Relaxed surfaces of Ti4SiC2 (P63/mmc)

Miller indices refer to the conventional cell with roughly a = 3.0 Å, c = 22.7 Å. A slab's termination, or an adsorbate's site, needn't be the most stable one. Unless it was free, the lattice is the bulk crystal's, which may come from another functional.

A (0001) slab (4 C, 2 Si and 8 Ti atoms), relaxed in r2SCAN:
14
Lattice="3.0558 0 0 -1.5279 2.6464 0 0 0 34.6721" pbc="T T F"
Ti 1.528 0.882 7.371
C 0 1.764 8.475
Ti 0 0 9.68
Si 1.528 0.882 11.704
Ti 0 0 13.741
C 0 1.764 14.912
Ti 1.528 0.882 16.058
Ti 0 1.764 18.614
C 1.528 0.882 19.761
Ti 0 0 20.931
Si 0 1.764 22.968
Ti 0 0 24.992
C 1.528 0.882 26.197
Ti 0 1.764 27.301

A (10-11) slab (16 C, 8 Si and 32 Ti atoms), relaxed in r2SCAN:
56
Lattice="3.0558 0 0 1.5279 22.6633 0 0 0 28.2796" pbc="T T F"
Si 3.056 16.557 7.672
Ti 1.528 14.523 8.253
C 3.056 13.164 8.745
Ti 1.528 18.393 8.717
Ti 1.528 11.984 9.523
C 3.056 19.587 9.513
Ti 1.528 0.681 9.973
Si 1.528 16.259 10.193
Ti 1.528 20.57 10.53
C 3.056 1.804 10.715
Ti 3.056 14.115 10.729
Ti 1.528 9.217 11.044
Ti 3.056 18.203 11.247
C 1.528 12.837 11.417
C 3.056 7.899 11.523
Ti 1.528 2.721 11.861
Ti 3.056 11.595 12.124
C 1.528 19.287 12.227
Ti 3.056 0.3 12.339
Ti 1.528 6.718 12.351
Si 3.056 15.945 12.643
Si 3.056 4.599 12.987
Ti 1.528 13.781 13.307
Ti 3.056 20.26 13.267
C 1.528 1.304 13.415
Ti 3.056 8.902 13.472
Ti 1.528 17.865 13.826
C 3.056 12.525 14.045
C 1.528 7.667 14.235
Ti 3.056 2.326 14.453
Ti 1.528 11.289 14.808
C 3.056 18.887 14.865
Ti 3.056 6.411 14.972
Ti 3.056 22.594 15.013
Si 1.528 15.592 15.293
Si 1.528 4.246 15.637
Ti 3.056 13.473 15.928
Ti 1.528 19.891 15.941
C 3.056 0.904 16.053
Ti 1.528 8.596 16.156
Ti 3.056 17.47 16.418
C 1.528 12.292 16.757
C 3.056 7.354 16.863
Ti 1.528 1.988 17.032
Ti 3.056 10.974 17.236
Ti 1.528 6.076 17.55
C 1.528 18.387 17.564
Ti 1.528 22.285 17.749
Si 3.056 3.932 18.087
Ti 3.056 19.51 18.306
C 1.528 0.604 18.767
Ti 3.056 8.207 18.757
C 1.528 7.027 19.535
Ti 3.056 1.798 19.563
Ti 3.056 5.668 20.027
Si 1.528 3.634 20.608

A (10-10) slab (16 C, 8 Si and 32 Ti atoms), relaxed in r2SCAN:
56
Lattice="3.0558 0 0 0 22.5082 0 0 0 27.05" pbc="T T F"
Si 0 16.881 7.696
Ti 1.528 14.942 8.523
Ti 1.528 18.821 8.523
Ti 0 1.379 9.157
Ti 0 9.876 9.157
C 0 13.656 9.161
C 0 20.107 9.161
C 1.528 2.587 9.754
C 1.528 8.667 9.754
Ti 1.528 12.553 10.046
Ti 1.528 21.209 10.046
Si 1.528 16.881 10.26
Ti 0 3.639 10.776
Ti 0 7.615 10.776
Ti 0 14.808 11.052
Ti 0 18.954 11.052
Ti 1.528 1.296 11.549
Ti 1.528 9.959 11.549
Si 1.528 5.627 11.673
C 1.528 13.611 11.889
C 1.528 20.151 11.889
C 0 2.427 12.494
C 0 8.827 12.494
Si 0 16.881 12.711
Ti 0 12.518 12.8
Ti 0 21.244 12.8
Ti 1.528 3.568 13.4
Ti 1.528 7.686 13.4
Ti 1.528 14.822 13.65
Ti 1.528 18.94 13.65
Ti 0 1.264 14.25
Si 0 5.627 14.339
Ti 0 9.99 14.25
C 0 13.681 14.556
C 0 20.081 14.556
C 1.528 2.357 15.161
C 1.528 8.897 15.161
Si 1.528 16.881 15.377
Ti 1.528 12.55 15.501
Ti 1.528 21.213 15.501
Ti 0 3.554 15.998
Ti 0 7.7 15.998
Ti 0 14.893 16.274
Ti 0 18.869 16.274
Si 1.528 5.627 16.79
Ti 1.528 1.299 17.003
Ti 1.528 9.955 17.003
C 1.528 13.842 17.296
C 1.528 19.921 17.296
C 0 2.401 17.889
C 0 8.853 17.889
Ti 0 12.633 17.893
Ti 0 21.13 17.893
Ti 1.528 3.688 18.527
Ti 1.528 7.567 18.527
Si 0 5.627 19.354

A (20-21) slab (32 C, 16 Si and 64 Ti atoms), relaxed in r2SCAN:
112
Lattice="3.0558 0 0 1.5279 45.0942 0 0 0 29.0101" pbc="T T F"
Si 3.056 16.753 7.66
Ti 1.528 14.758 8.364
Ti 1.528 18.645 8.6
C 3.056 13.432 8.936
Si 3.056 39.208 9.017
C 3.056 19.883 9.326
Ti 3.056 23.648 9.556
Ti 1.528 37.221 9.728
Ti 1.528 12.299 9.783
Ti 1.528 41.096 9.959
Ti 3.056 32.114 10.067
Si 1.528 16.604 10.2
C 1.528 24.815 10.232
Ti 1.528 20.924 10.283
C 3.056 35.9 10.288
C 1.528 30.872 10.596
C 3.056 42.343 10.672
Ti 1.528 1.046 10.902
Ti 3.056 14.497 10.86
Ti 3.056 18.608 11.139
Ti 1.528 34.742 11.103
Ti 3.056 25.8 11.319
Ti 1.528 9.629 11.462
C 3.056 2.213 11.578
C 1.528 13.263 11.623
Ti 3.056 29.764 11.555
Si 1.528 39.055 11.579
Ti 1.528 43.396 11.619
Ti 1.528 23.414 11.944
C 3.056 8.342 12.021
C 1.528 19.748 12.053
Ti 3.056 36.934 12.242
Si 1.528 27.728 12.333
Ti 3.056 12.065 12.402
Ti 1.528 32.059 12.461
Ti 3.056 41.082 12.489
Ti 1.528 3.198 12.665
Si 3.056 16.436 12.666
Ti 1.528 7.214 12.919
Ti 3.056 20.778 13.035
C 3.056 24.483 12.957
C 1.528 35.687 13.005
Ti 3.056 0.809 13.285
C 3.056 30.874 13.338
C 1.528 42.229 13.395
Ti 1.528 14.317 13.455
Si 3.056 5.139 13.676
Ti 1.528 18.423 13.734
Ti 3.056 9.461 13.906
Ti 1.528 25.567 13.931
Ti 3.056 34.543 13.853
Si 3.056 38.909 14.02
Ti 1.528 29.682 14.176
C 1.528 1.877 14.299
C 3.056 13.107 14.266
Ti 3.056 43.263 14.373
Ti 3.056 23.213 14.637
C 1.528 8.275 14.744
C 3.056 19.505 14.711
Ti 1.528 36.794 14.834
Si 3.056 27.568 14.99
Ti 1.528 11.922 15.104
Ti 1.528 40.91 15.079
Ti 3.056 31.933 15.158
Ti 3.056 2.959 15.276
Si 1.528 16.243 15.334
Ti 3.056 7.066 15.555
C 1.528 24.248 15.615
Ti 1.528 20.573 15.725
C 3.056 35.602 15.672
Ti 1.528 0.604 15.975
C 1.528 30.789 16.005
Ti 3.056 14.169 16.091
C 3.056 41.993 16.053
Si 1.528 4.946 16.344
Ti 3.056 18.184 16.345
Ti 3.056 25.394 16.521
Ti 1.528 34.417 16.549
Ti 1.528 9.317 16.608
Si 1.528 38.749 16.677
Ti 3.056 29.542 16.768
C 3.056 1.634 16.957
C 1.528 13.04 16.989
Ti 1.528 43.063 17.066
C 3.056 8.12 17.387
C 1.528 19.17 17.432
Ti 1.528 23.081 17.391
Si 1.528 27.421 17.431
Ti 3.056 11.753 17.548
Ti 3.056 36.713 17.455
Ti 3.056 40.676 17.691
Ti 1.528 2.775 17.871
Ti 1.528 31.734 17.907
Ti 1.528 6.885 18.15
Ti 3.056 20.337 18.108
C 3.056 24.134 18.338
C 1.528 35.604 18.414
Ti 3.056 0.458 18.727
C 3.056 30.577 18.722
Si 3.056 4.779 18.81
C 1.528 41.661 18.778
Ti 3.056 34.363 18.943
Ti 1.528 25.38 19.051
Ti 3.056 9.083 19.227
Ti 1.528 29.255 19.282
Ti 3.056 42.828 19.454
C 1.528 1.499 19.684
Si 3.056 27.268 19.993
C 1.528 7.95 20.074
Ti 3.056 2.737 20.41
Ti 3.056 6.625 20.646
Si 1.528 4.629 21.35
